Relaxed structures from a DFT study of these cases:
- a single Cu adatom on bare TiN(100)
- a 2-atom Cu cluster on bare TiN(100)
- a 3-atom Cu cluster on bare TiN(100)
- a 4-atom Cu cluster on bare TiN(100)
- a 5-atom Cu cluster on bare TiN(100)
- a 6-atom Cu cluster on bare TiN(100)

They can include metastable forms and reference structures, such as a clean host or a free molecule. Learned potentials proposed many of the starting structures, and made any amorphous part.

A slab (Cu4N52Ti52), relaxed in r2SCAN+rVV10 with the first 52 atoms held:
108
Lattice="10.77 0 0 0 10.77 0 0 0 24.9" pbc="T T F"
N 0 0 2
Ti 2.071 0.414 2
N 4.142 0.828 2
Ti 6.214 1.243 2
N 8.285 1.657 2
Ti 10.356 2.071 2
N 1.657 2.485 2
Ti 3.728 2.9 2
N 5.799 3.314 2
Ti 7.87 3.728 2
N 9.942 4.142 2
Ti 1.243 4.556 2
N 3.314 4.971 2
Ti 5.385 5.385 2
N 7.456 5.799 2
Ti 9.527 6.214 2
N 0.828 6.628 2
Ti 2.9 7.042 2
N 4.971 7.456 2
Ti 7.042 7.87 2
N 9.113 8.285 2
Ti 0.414 8.699 2
N 2.485 9.113 2
Ti 4.556 9.527 2
N 6.628 9.942 2
Ti 8.699 10.356 2
Ti 0 0 4.112
N 2.071 0.414 4.112
Ti 4.142 0.828 4.112
N 6.214 1.243 4.112
Ti 8.285 1.657 4.112
N 10.356 2.071 4.112
Ti 1.657 2.485 4.112
N 3.728 2.9 4.112
Ti 5.799 3.314 4.112
N 7.87 3.728 4.112
Ti 9.942 4.142 4.112
N 1.243 4.556 4.112
Ti 3.314 4.971 4.112
N 5.385 5.385 4.112
Ti 7.456 5.799 4.112
N 9.527 6.214 4.112
Ti 0.828 6.628 4.112
N 2.9 7.042 4.112
Ti 4.971 7.456 4.112
N 7.042 7.87 4.112
Ti 9.113 8.285 4.112
N 0.414 8.699 4.112
Ti 2.485 9.113 4.112
N 4.556 9.527 4.112
Ti 6.628 9.942 4.112
N 8.699 10.356 4.112
N 0.001 0.001 6.236
Ti 2.073 0.417 6.222
N 4.142 0.828 6.239
Ti 6.212 1.24 6.222
N 8.283 1.656 6.236
Ti 10.356 2.081 6.216
N 1.652 2.49 6.249
Ti 3.719 2.902 6.225
N 5.797 3.313 6.239
Ti 7.877 3.74 6.223
N 3.309 4.972 6.248
Ti 5.389 5.388 6.22
Ti 9.527 6.213 6.227
Ti 2.895 7.039 6.22
N 4.975 7.455 6.248
Ti 0.408 8.687 6.223
N 2.488 9.114 6.239
Ti 4.566 9.525 6.225
N 6.633 9.937 6.249
Ti 8.698 10.346 6.216
N 9.939 4.143 6.256
Ti 1.224 4.567 6.257
N 7.455 5.798 6.256
N 0.83 6.629 6.256
Ti 7.061 7.86 6.257
N 9.116 8.284 6.256
Ti 0.003 0.005 8.232
Ti 4.142 0.828 8.236
Ti 8.282 1.651 8.232
Ti 5.797 3.302 8.236
Ti 3.327 4.972 8.248
N 9.527 6.213 8.229
Ti 4.958 7.455 8.248
Ti 2.488 9.125 8.236
Ti 1.652 2.473 8.251
Ti 9.896 4.106 8.319
Ti 7.433 5.748 8.318
Ti 0.852 6.679 8.318
Ti 9.158 8.32 8.319
Ti 6.632 9.954 8.251
N 2.075 0.42 8.39
N 6.209 1.237 8.389
N 10.35 2.063 8.369
N 3.726 2.895 8.386
N 7.85 3.699 8.364
N 1.265 4.542 8.437
N 5.375 5.374 8.377
N 2.909 7.053 8.377
N 7.02 7.885 8.437
N 0.434 8.728 8.364
N 4.559 9.532 8.386
N 8.705 10.364 8.369
Cu 0.507 5.042 10.302
Cu 7.778 7.381 10.304
Cu 8.882 5.246 10.616
Cu 10.171 7.175 10.613

A slab (Cu4N52Ti52), relaxed in r2SCAN+rVV10 with the first 52 atoms held:
108
Lattice="10.77 0 0 0 10.77 0 0 0 24.9" pbc="T T F"
N 0 0 2
Ti 2.071 0.414 2
N 4.142 0.828 2
Ti 6.214 1.243 2
N 8.285 1.657 2
Ti 10.356 2.071 2
N 1.657 2.485 2
Ti 3.728 2.9 2
N 5.799 3.314 2
Ti 7.87 3.728 2
N 9.942 4.142 2
Ti 1.243 4.556 2
N 3.314 4.971 2
Ti 5.385 5.385 2
N 7.456 5.799 2
Ti 9.527 6.214 2
N 0.828 6.628 2
Ti 2.9 7.042 2
N 4.971 7.456 2
Ti 7.042 7.87 2
N 9.113 8.285 2
Ti 0.414 8.699 2
N 2.485 9.113 2
Ti 4.556 9.527 2
N 6.628 9.942 2
Ti 8.699 10.356 2
Ti 0 0 4.112
N 2.071 0.414 4.112
Ti 4.142 0.828 4.112
N 6.214 1.243 4.112
Ti 8.285 1.657 4.112
N 10.356 2.071 4.112
Ti 1.657 2.485 4.112
N 3.728 2.9 4.112
Ti 5.799 3.314 4.112
N 7.87 3.728 4.112
Ti 9.942 4.142 4.112
N 1.243 4.556 4.112
Ti 3.314 4.971 4.112
N 5.385 5.385 4.112
Ti 7.456 5.799 4.112
N 9.527 6.214 4.112
Ti 0.828 6.628 4.112
N 2.9 7.042 4.112
Ti 4.971 7.456 4.112
N 7.042 7.87 4.112
Ti 9.113 8.285 4.112
N 0.414 8.699 4.112
Ti 2.485 9.113 4.112
N 4.556 9.527 4.112
Ti 6.628 9.942 4.112
N 8.699 10.356 4.112
N 10.769 0.002 6.239
Ti 2.076 0.405 6.228
Ti 6.211 1.232 6.228
N 8.283 1.655 6.237
Ti 10.354 2.076 6.221
N 1.657 2.487 6.239
Ti 3.728 2.9 6.214
N 5.799 3.313 6.239
Ti 7.872 3.723 6.221
N 9.943 4.144 6.237
Ti 1.245 4.567 6.228
Ti 5.381 5.394 6.228
N 7.458 5.798 6.239
Ti 9.528 6.21 6.218
N 4.971 7.454 6.249
Ti 7.027 7.872 6.225
N 9.113 8.285 6.238
Ti 0.429 8.697 6.225
N 2.485 9.115 6.249
Ti 8.698 10.359 6.218
N 4.142 0.825 6.258
N 3.314 4.974 6.258
N 0.832 6.63 6.259
Ti 2.912 7.059 6.258
Ti 4.544 9.51 6.258
N 6.625 9.939 6.259
Ti 10.745 0.012 8.238
Ti 8.28 1.663 8.236
Ti 1.649 2.48 8.235
Ti 5.808 3.319 8.235
Ti 9.946 4.136 8.236
Ti 7.481 5.788 8.238
Ti 9.113 8.285 8.232
Ti 4.142 0.871 8.267
Ti 3.315 4.928 8.266
Ti 0.792 6.621 8.268
N 2.881 7.013 8.35
Ti 5.051 7.397 8.322
Ti 2.405 9.172 8.322
N 4.575 9.556 8.348
Ti 6.664 9.948 8.269
N 2.052 0.44 8.362
N 6.221 1.249 8.382
N 10.352 2.077 8.389
N 3.728 2.9 8.402
N 7.875 3.722 8.389
N 1.235 4.55 8.382
N 5.404 5.359 8.362
N 9.528 6.209 8.396
N 7.069 7.864 8.36
N 0.388 8.705 8.36
N 8.698 10.36 8.396
Cu 3.054 7.276 10.232
Cu 4.406 9.3 10.231
Cu 5.27 7.261 11.013
Cu 2.191 9.317 11.013

A slab (Cu4N52Ti52), relaxed in r2SCAN+rVV10 with the first 52 atoms held:
108
Lattice="10.77 0 0 0 10.77 0 0 0 24.9" pbc="T T F"
N 0 0 2
Ti 2.071 0.414 2
N 4.142 0.828 2
Ti 6.214 1.243 2
N 8.285 1.657 2
Ti 10.356 2.071 2
N 1.657 2.485 2
Ti 3.728 2.9 2
N 5.799 3.314 2
Ti 7.87 3.728 2
N 9.942 4.142 2
Ti 1.243 4.556 2
N 3.314 4.971 2
Ti 5.385 5.385 2
N 7.456 5.799 2
Ti 9.527 6.214 2
N 0.828 6.628 2
Ti 2.9 7.042 2
N 4.971 7.456 2
Ti 7.042 7.87 2
N 9.113 8.285 2
Ti 0.414 8.699 2
N 2.485 9.113 2
Ti 4.556 9.527 2
N 6.628 9.942 2
Ti 8.699 10.356 2
Ti 0 0 4.112
N 2.071 0.414 4.112
Ti 4.142 0.828 4.112
N 6.214 1.243 4.112
Ti 8.285 1.657 4.112
N 10.356 2.071 4.112
Ti 1.657 2.485 4.112
N 3.728 2.9 4.112
Ti 5.799 3.314 4.112
N 7.87 3.728 4.112
Ti 9.942 4.142 4.112
N 1.243 4.556 4.112
Ti 3.314 4.971 4.112
N 5.385 5.385 4.112
Ti 7.456 5.799 4.112
N 9.527 6.214 4.112
Ti 0.828 6.628 4.112
N 2.9 7.042 4.112
Ti 4.971 7.456 4.112
N 7.042 7.87 4.112
Ti 9.113 8.285 4.112
N 0.414 8.699 4.112
Ti 2.485 9.113 4.112
N 4.556 9.527 4.112
Ti 6.628 9.942 4.112
N 8.699 10.356 4.112
Ti 2.071 0.426 6.249
N 4.142 0.825 6.243
Ti 6.207 1.258 6.246
Ti 10.362 2.073 6.219
Ti 3.727 2.897 6.245
Ti 7.864 3.729 6.222
N 9.939 4.145 6.238
Ti 1.247 4.553 6.225
Ti 5.385 5.374 6.222
N 7.457 5.799 6.237
Ti 9.527 6.217 6.222
N 0.828 6.627 6.237
Ti 2.896 7.04 6.211
N 4.972 7.453 6.236
Ti 7.048 7.865 6.218
N 9.113 8.286 6.237
Ti 0.41 8.703 6.223
N 2.483 9.114 6.246
Ti 4.559 9.528 6.216
N 6.63 9.942 6.246
Ti 8.699 10.357 6.223
N 0 0.003 6.255
N 8.284 1.66 6.253
N 1.657 2.488 6.262
N 5.798 3.314 6.261
N 3.314 4.973 6.258
Ti 9.925 4.154 8.236
Ti 7.464 5.815 8.237
Ti 0.817 6.622 8.236
Ti 4.977 7.458 8.233
Ti 9.12 8.282 8.237
Ti 2.481 9.066 8.248
Ti 6.649 9.905 8.248
Ti 4.16 0.73 8.263
Ti 8.31 1.667 8.259
Ti 1.604 2.541 8.307
N 3.72 2.941 8.321
Ti 5.826 3.378 8.307
Ti 3.306 5.024 8.265
Ti 10.746 10.766 8.263
N 2.061 0.376 8.37
N 6.237 1.212 8.37
N 10.343 2.083 8.382
N 7.877 3.745 8.376
N 1.232 4.571 8.383
N 5.39 5.397 8.382
N 9.527 6.22 8.388
N 2.897 7.044 8.395
N 7.047 7.867 8.39
N 0.407 8.693 8.384
N 4.563 9.502 8.359
N 8.705 10.351 8.391
Cu 3.769 2.688 10.193
Cu 2.267 0.777 10.252
Cu 5.89 1.499 10.253
Cu 4.104 1.006 11.687

A slab (Cu4N52Ti52), relaxed in RPBE with the first 52 atoms held:
108
Lattice="10.77 0 0 0 10.77 0 0 0 24.9" pbc="T T F"
N 0 0 2
Ti 2.071 0.414 2
N 4.142 0.828 2
Ti 6.214 1.243 2
N 8.285 1.657 2
Ti 10.356 2.071 2
N 1.657 2.485 2
Ti 3.728 2.9 2
N 5.799 3.314 2
Ti 7.87 3.728 2
N 9.942 4.142 2
Ti 1.243 4.556 2
N 3.314 4.971 2
Ti 5.385 5.385 2
N 7.456 5.799 2
Ti 9.527 6.214 2
N 0.828 6.628 2
Ti 2.9 7.042 2
N 4.971 7.456 2
Ti 7.042 7.87 2
N 9.113 8.285 2
Ti 0.414 8.699 2
N 2.485 9.113 2
Ti 4.556 9.527 2
N 6.628 9.942 2
Ti 8.699 10.356 2
Ti 0 0 4.112
N 2.071 0.414 4.112
Ti 4.142 0.828 4.112
N 6.214 1.243 4.112
Ti 8.285 1.657 4.112
N 10.356 2.071 4.112
Ti 1.657 2.485 4.112
N 3.728 2.9 4.112
Ti 5.799 3.314 4.112
N 7.87 3.728 4.112
Ti 9.942 4.142 4.112
N 1.243 4.556 4.112
Ti 3.314 4.971 4.112
N 5.385 5.385 4.112
Ti 7.456 5.799 4.112
N 9.527 6.214 4.112
Ti 0.828 6.628 4.112
N 2.9 7.042 4.112
Ti 4.971 7.456 4.112
N 7.042 7.87 4.112
Ti 9.113 8.285 4.112
N 0.414 8.699 4.112
Ti 2.485 9.113 4.112
N 4.556 9.527 4.112
Ti 6.628 9.942 4.112
N 8.699 10.356 4.112
N 0 0.001 6.275
Ti 2.071 0.417 6.269
N 4.142 0.828 6.277
Ti 6.213 1.24 6.269
N 8.284 1.656 6.274
Ti 10.356 2.083 6.264
N 1.653 2.49 6.288
Ti 3.72 2.903 6.273
N 5.798 3.314 6.278
Ti 7.878 3.741 6.272
N 9.94 4.144 6.302
Ti 1.226 4.566 6.305
N 3.31 4.972 6.287
Ti 5.391 5.389 6.269
N 7.456 5.799 6.302
Ti 9.527 6.213 6.275
N 0.829 6.628 6.302
Ti 2.894 7.038 6.269
N 4.974 7.455 6.287
Ti 7.059 7.861 6.305
N 9.115 8.283 6.302
Ti 0.407 8.686 6.272
N 2.486 9.113 6.278
Ti 4.565 9.524 6.272
N 6.632 9.937 6.288
Ti 8.699 10.345 6.264
Ti 0.002 0.004 8.299
Ti 4.142 0.828 8.303
Ti 8.283 1.653 8.299
Ti 1.653 2.472 8.319
Ti 5.797 3.303 8.304
Ti 3.325 4.971 8.316
N 9.527 6.213 8.317
Ti 4.96 7.456 8.316
Ti 2.488 9.124 8.304
Ti 6.632 9.954 8.319
Ti 9.904 4.114 8.402
Ti 7.438 5.757 8.402
Ti 0.847 6.67 8.402
Ti 9.151 8.313 8.402
N 2.075 0.419 8.478
N 6.21 1.238 8.478
N 10.35 2.062 8.459
N 3.727 2.895 8.473
N 7.852 3.701 8.453
N 1.265 4.542 8.53
N 5.375 5.374 8.467
N 2.909 7.053 8.467
N 7.02 7.885 8.53
N 0.433 8.726 8.453
N 4.557 9.532 8.473
N 8.704 10.365 8.459
Cu 0.53 5.027 10.504
Cu 7.755 7.399 10.505
Cu 8.854 5.206 10.845
Cu 10.2 7.219 10.844

A slab (Cu4N52Ti52), relaxed in PBEsol with the first 52 atoms held:
108
Lattice="10.77 0 0 0 10.77 0 0 0 24.9" pbc="T T F"
N 0 0 2
Ti 2.071 0.414 2
N 4.142 0.828 2
Ti 6.214 1.243 2
N 8.285 1.657 2
Ti 10.356 2.071 2
N 1.657 2.485 2
Ti 3.728 2.9 2
N 5.799 3.314 2
Ti 7.87 3.728 2
N 9.942 4.142 2
Ti 1.243 4.556 2
N 3.314 4.971 2
Ti 5.385 5.385 2
N 7.456 5.799 2
Ti 9.527 6.214 2
N 0.828 6.628 2
Ti 2.9 7.042 2
N 4.971 7.456 2
Ti 7.042 7.87 2
N 9.113 8.285 2
Ti 0.414 8.699 2
N 2.485 9.113 2
Ti 4.556 9.527 2
N 6.628 9.942 2
Ti 8.699 10.356 2
Ti 0 0 4.112
N 2.071 0.414 4.112
Ti 4.142 0.828 4.112
N 6.214 1.243 4.112
Ti 8.285 1.657 4.112
N 10.356 2.071 4.112
Ti 1.657 2.485 4.112
N 3.728 2.9 4.112
Ti 5.799 3.314 4.112
N 7.87 3.728 4.112
Ti 9.942 4.142 4.112
N 1.243 4.556 4.112
Ti 3.314 4.971 4.112
N 5.385 5.385 4.112
Ti 7.456 5.799 4.112
N 9.527 6.214 4.112
Ti 0.828 6.628 4.112
N 2.9 7.042 4.112
Ti 4.971 7.456 4.112
N 7.042 7.87 4.112
Ti 9.113 8.285 4.112
N 0.414 8.699 4.112
Ti 2.485 9.113 4.112
N 4.556 9.527 4.112
Ti 6.628 9.942 4.112
N 8.699 10.356 4.112
N 0.001 0.002 6.217
Ti 2.073 0.417 6.201
N 4.142 0.828 6.219
Ti 6.212 1.24 6.201
N 8.283 1.655 6.216
Ti 10.356 2.082 6.197
N 1.652 2.49 6.229
Ti 3.719 2.902 6.205
N 5.797 3.313 6.219
Ti 7.876 3.739 6.204
N 9.938 4.143 6.234
Ti 1.224 4.567 6.237
N 3.31 4.972 6.229
Ti 5.389 5.388 6.2
N 7.455 5.798 6.235
Ti 9.527 6.213 6.211
N 0.83 6.629 6.235
Ti 2.895 7.039 6.2
N 4.975 7.455 6.229
Ti 7.06 7.86 6.237
N 9.116 8.284 6.234
Ti 0.409 8.688 6.204
N 2.488 9.114 6.219
Ti 4.566 9.525 6.205
N 6.633 9.937 6.229
Ti 8.699 10.345 6.197
Ti 0.003 0.005 8.196
Ti 4.142 0.828 8.199
Ti 8.281 1.651 8.196
Ti 1.653 2.471 8.214
Ti 5.797 3.301 8.2
Ti 3.328 4.971 8.212
N 9.527 6.213 8.218
Ti 4.957 7.455 8.212
Ti 2.488 9.126 8.2
Ti 6.631 9.955 8.214
N 10.35 2.06 8.34
N 7.849 3.698 8.345
Ti 9.896 4.102 8.268
N 5.373 5.373 8.347
Ti 7.429 5.745 8.268
Ti 0.856 6.682 8.268
N 2.911 7.054 8.347
Ti 9.158 8.325 8.269
N 0.435 8.729 8.345
N 8.704 10.367 8.341
N 2.076 0.42 8.355
N 6.208 1.237 8.355
N 3.726 2.895 8.352
N 1.267 4.54 8.412
N 7.017 7.887 8.412
N 4.558 9.532 8.352
Cu 0.505 5.044 10.236
Cu 7.779 7.381 10.237
Cu 8.882 5.246 10.544
Cu 10.172 7.178 10.542

A slab (Cu4N52Ti52), relaxed in RPBE with the first 52 atoms held:
108
Lattice="10.77 0 0 0 10.77 0 0 0 24.9" pbc="T T F"
N 0 0 2
Ti 2.071 0.414 2
N 4.142 0.828 2
Ti 6.214 1.243 2
N 8.285 1.657 2
Ti 10.356 2.071 2
N 1.657 2.485 2
Ti 3.728 2.9 2
N 5.799 3.314 2
Ti 7.87 3.728 2
N 9.942 4.142 2
Ti 1.243 4.556 2
N 3.314 4.971 2
Ti 5.385 5.385 2
N 7.456 5.799 2
Ti 9.527 6.214 2
N 0.828 6.628 2
Ti 2.9 7.042 2
N 4.971 7.456 2
Ti 7.042 7.87 2
N 9.113 8.285 2
Ti 0.414 8.699 2
N 2.485 9.113 2
Ti 4.556 9.527 2
N 6.628 9.942 2
Ti 8.699 10.356 2
Ti 0 0 4.112
N 2.071 0.414 4.112
Ti 4.142 0.828 4.112
N 6.214 1.243 4.112
Ti 8.285 1.657 4.112
N 10.356 2.071 4.112
Ti 1.657 2.485 4.112
N 3.728 2.9 4.112
Ti 5.799 3.314 4.112
N 7.87 3.728 4.112
Ti 9.942 4.142 4.112
N 1.243 4.556 4.112
Ti 3.314 4.971 4.112
N 5.385 5.385 4.112
Ti 7.456 5.799 4.112
N 9.527 6.214 4.112
Ti 0.828 6.628 4.112
N 2.9 7.042 4.112
Ti 4.971 7.456 4.112
N 7.042 7.87 4.112
Ti 9.113 8.285 4.112
N 0.414 8.699 4.112
Ti 2.485 9.113 4.112
N 4.556 9.527 4.112
Ti 6.628 9.942 4.112
N 8.699 10.356 4.112
N 0.001 0.003 6.294
Ti 2.07 0.424 6.295
N 4.142 0.827 6.284
Ti 6.209 1.255 6.292
N 8.284 1.659 6.292
Ti 10.361 2.071 6.268
N 1.658 2.487 6.304
Ti 3.727 2.899 6.289
N 5.797 3.313 6.303
Ti 7.864 3.728 6.269
N 9.939 4.143 6.275
Ti 1.246 4.552 6.272
N 3.314 4.973 6.298
Ti 5.386 5.374 6.27
N 7.456 5.799 6.274
Ti 9.527 6.216 6.267
N 0.827 6.627 6.274
Ti 2.897 7.042 6.256
N 4.972 7.454 6.274
Ti 7.047 7.867 6.264
N 9.113 8.286 6.274
Ti 0.411 8.703 6.269
N 2.483 9.115 6.281
Ti 4.558 9.53 6.263
N 6.629 9.944 6.282
Ti 8.699 10.358 6.27
Ti 4.156 0.747 8.326
Ti 8.307 1.666 8.326
Ti 9.927 4.154 8.301
Ti 3.306 5.024 8.333
Ti 7.464 5.813 8.303
Ti 0.818 6.623 8.301
Ti 4.978 7.457 8.298
Ti 9.119 8.281 8.302
Ti 2.481 9.071 8.31
Ti 6.647 9.91 8.311
Ti 10.748 10.765 8.331
Ti 1.608 2.531 8.377
N 3.722 2.93 8.419
Ti 5.827 3.367 8.377
N 4.562 9.506 8.447
N 2.066 0.38 8.49
N 6.231 1.214 8.492
N 10.343 2.081 8.473
N 7.878 3.744 8.466
N 1.232 4.571 8.469
N 5.39 5.398 8.469
N 9.527 6.219 8.476
N 2.897 7.045 8.484
N 7.046 7.868 8.478
N 0.407 8.693 8.471
N 8.704 10.35 8.479
Cu 3.755 2.753 10.348
Cu 2.228 0.8 10.454
Cu 5.913 1.535 10.456
Cu 4.079 1.115 11.985

A slab (Cu4N52Ti52), relaxed in PBEsol with the first 52 atoms held:
108
Lattice="10.77 0 0 0 10.77 0 0 0 24.9" pbc="T T F"
N 0 0 2
Ti 2.071 0.414 2
N 4.142 0.828 2
Ti 6.214 1.243 2
N 8.285 1.657 2
Ti 10.356 2.071 2
N 1.657 2.485 2
Ti 3.728 2.9 2
N 5.799 3.314 2
Ti 7.87 3.728 2
N 9.942 4.142 2
Ti 1.243 4.556 2
N 3.314 4.971 2
Ti 5.385 5.385 2
N 7.456 5.799 2
Ti 9.527 6.214 2
N 0.828 6.628 2
Ti 2.9 7.042 2
N 4.971 7.456 2
Ti 7.042 7.87 2
N 9.113 8.285 2
Ti 0.414 8.699 2
N 2.485 9.113 2
Ti 4.556 9.527 2
N 6.628 9.942 2
Ti 8.699 10.356 2
Ti 0 0 4.112
N 2.071 0.414 4.112
Ti 4.142 0.828 4.112
N 6.214 1.243 4.112
Ti 8.285 1.657 4.112
N 10.356 2.071 4.112
Ti 1.657 2.485 4.112
N 3.728 2.9 4.112
Ti 5.799 3.314 4.112
N 7.87 3.728 4.112
Ti 9.942 4.142 4.112
N 1.243 4.556 4.112
Ti 3.314 4.971 4.112
N 5.385 5.385 4.112
Ti 7.456 5.799 4.112
N 9.527 6.214 4.112
Ti 0.828 6.628 4.112
N 2.9 7.042 4.112
Ti 4.971 7.456 4.112
N 7.042 7.87 4.112
Ti 9.113 8.285 4.112
N 0.414 8.699 4.112
Ti 2.485 9.113 4.112
N 4.556 9.527 4.112
Ti 6.628 9.942 4.112
N 8.699 10.356 4.112
N 0 0.003 6.235
Ti 2.07 0.426 6.228
N 4.143 0.824 6.225
Ti 6.207 1.257 6.226
N 8.285 1.66 6.233
Ti 10.362 2.073 6.2
N 1.657 2.489 6.24
Ti 3.727 2.897 6.225
N 5.798 3.314 6.239
Ti 7.864 3.728 6.202
N 9.939 4.144 6.217
Ti 1.246 4.553 6.203
N 3.314 4.973 6.236
Ti 5.386 5.375 6.201
N 7.457 5.799 6.217
Ti 9.527 6.216 6.201
N 0.827 6.628 6.216
Ti 2.896 7.041 6.191
N 4.973 7.452 6.215
Ti 7.048 7.865 6.197
N 9.113 8.286 6.216
Ti 0.41 8.703 6.202
N 2.483 9.114 6.224
Ti 4.558 9.527 6.196
N 6.63 9.942 6.224
Ti 8.699 10.357 6.202
Ti 4.161 0.726 8.226
Ti 8.311 1.667 8.221
Ti 9.925 4.154 8.199
Ti 3.305 5.027 8.223
Ti 7.465 5.814 8.199
Ti 0.817 6.622 8.198
Ti 4.978 7.457 8.194
Ti 9.12 8.281 8.199
Ti 2.48 9.065 8.207
Ti 6.65 9.904 8.208
Ti 10.745 10.765 8.225
N 2.06 0.374 8.343
N 6.239 1.21 8.343
Ti 1.602 2.542 8.259
N 3.719 2.944 8.292
Ti 5.828 3.38 8.259
N 7.878 3.746 8.348
N 4.564 9.499 8.33
N 10.343 2.082 8.355
N 1.232 4.572 8.352
N 5.39 5.398 8.351
N 9.527 6.22 8.355
N 2.896 7.045 8.362
N 7.047 7.866 8.357
N 0.407 8.692 8.352
N 8.704 10.349 8.359
Cu 3.768 2.695 10.143
Cu 2.278 0.779 10.202
Cu 5.879 1.498 10.203
Cu 4.099 1.032 11.658

A slab (Cu5N52Ti52), relaxed in r2SCAN+rVV10 with the first 52 atoms held:
109
Lattice="10.77 0 0 0 10.77 0 0 0 24.9" pbc="T T F"
N 0 0 2
Ti 2.071 0.414 2
N 4.142 0.828 2
Ti 6.214 1.243 2
N 8.285 1.657 2
Ti 10.356 2.071 2
N 1.657 2.485 2
Ti 3.728 2.9 2
N 5.799 3.314 2
Ti 7.87 3.728 2
N 9.942 4.142 2
Ti 1.243 4.556 2
N 3.314 4.971 2
Ti 5.385 5.385 2
N 7.456 5.799 2
Ti 9.527 6.214 2
N 0.828 6.628 2
Ti 2.9 7.042 2
N 4.971 7.456 2
Ti 7.042 7.87 2
N 9.113 8.285 2
Ti 0.414 8.699 2
N 2.485 9.113 2
Ti 4.556 9.527 2
N 6.628 9.942 2
Ti 8.699 10.356 2
Ti 0 0 4.112
N 2.071 0.414 4.112
Ti 4.142 0.828 4.112
N 6.214 1.243 4.112
Ti 8.285 1.657 4.112
N 10.356 2.071 4.112
Ti 1.657 2.485 4.112
N 3.728 2.9 4.112
Ti 5.799 3.314 4.112
N 7.87 3.728 4.112
Ti 9.942 4.142 4.112
N 1.243 4.556 4.112
Ti 3.314 4.971 4.112
N 5.385 5.385 4.112
Ti 7.456 5.799 4.112
N 9.527 6.214 4.112
Ti 0.828 6.628 4.112
N 2.9 7.042 4.112
Ti 4.971 7.456 4.112
N 7.042 7.87 4.112
Ti 9.113 8.285 4.112
N 0.414 8.699 4.112
Ti 2.485 9.113 4.112
N 4.556 9.527 4.112
Ti 6.628 9.942 4.112
N 8.699 10.356 4.112
Ti 2.07 0.411 6.222
N 4.144 0.83 6.238
Ti 6.223 1.247 6.228
Ti 10.345 2.072 6.218
N 1.658 2.484 6.247
Ti 3.732 2.898 6.212
Ti 7.87 3.732 6.24
N 9.941 4.139 6.243
Ti 1.237 4.564 6.246
Ti 5.4 5.386 6.222
Ti 2.898 7.046 6.222
N 4.97 7.459 6.24
Ti 7.043 7.872 6.22
Ti 0.412 8.692 6.223
N 2.485 9.114 6.238
Ti 4.556 9.532 6.225
N 6.627 9.943 6.241
Ti 8.693 10.365 6.22
N 10.768 10.768 6.244
N 8.283 1.657 6.257
N 5.801 3.315 6.259
N 3.317 4.973 6.251
N 7.457 5.802 6.272
Ti 9.518 6.205 6.252
N 0.826 6.627 6.261
N 9.111 8.287 6.254
Ti 0 0.007 8.246
Ti 4.146 0.825 8.236
Ti 4.958 7.468 8.239
Ti 2.491 9.126 8.239
Ti 6.617 9.942 8.243
Ti 8.28 1.615 8.34
N 10.37 2.052 8.334
Ti 1.678 2.454 8.255
Ti 5.773 3.299 8.275
N 7.869 3.702 8.292
Ti 9.953 4.048 8.276
N 1.285 4.544 8.349
Ti 3.345 4.982 8.251
Ti 7.414 5.847 8.341
Ti 0.845 6.678 8.288
Ti 9.107 8.329 8.255
N 2.074 0.411 8.391
N 6.193 1.234 8.365
N 3.736 2.895 8.384
N 5.372 5.398 8.375
N 9.531 6.263 8.355
N 2.906 7.056 8.382
N 7.033 7.88 8.383
N 0.417 8.707 8.388
N 4.553 9.532 8.39
N 8.696 10.349 8.391
Cu 7.818 3.959 10.21
Cu 0.893 4.675 10.233
Cu 9.471 5.761 10.24
Cu 8.351 1.833 11.041
Cu 9.849 3.683 11.319
